Relaxed structures from a DFT study of gaseous SnMeCl3; name: trichloro(methyl)tin

They can include metastable forms and fragments. An ion may have rearranged or come apart. Learned potentials proposed many of the starting structures.

The cation of SnMeCl3 (1 C, 3 Cl, 3 H and 1 Sn atoms, charge +1, doublet), relaxed in ωB97X-D3(BJ):
8
pbc="F F F"
Sn -0.08 0.821 0.792
C 0.088 -0.929 -0.897
H 0.051 -1.783 -0.224
H -0.808 -0.675 -1.458
H 1.053 -0.639 -1.308
Cl 0.051 2.609 -0.549
Cl 1.729 0.299 2.004
Cl -2.084 0.298 1.64

The anion of SnMeCl3 (1 C, 3 Cl, 3 H and 1 Sn atoms, charge -1, doublet), relaxed in ωB97X-D3(BJ):
8
pbc="F F F"
Sn -0.226 0.989 0.481
C 0.201 -0.903 -0.433
H -0.74 -1.385 -0.701
H 0.804 -0.732 -1.325
H 0.75 -1.521 0.279
Cl -1.375 1.942 -1.525
Cl -1.585 0.024 2.351
Cl 2.169 1.585 0.873
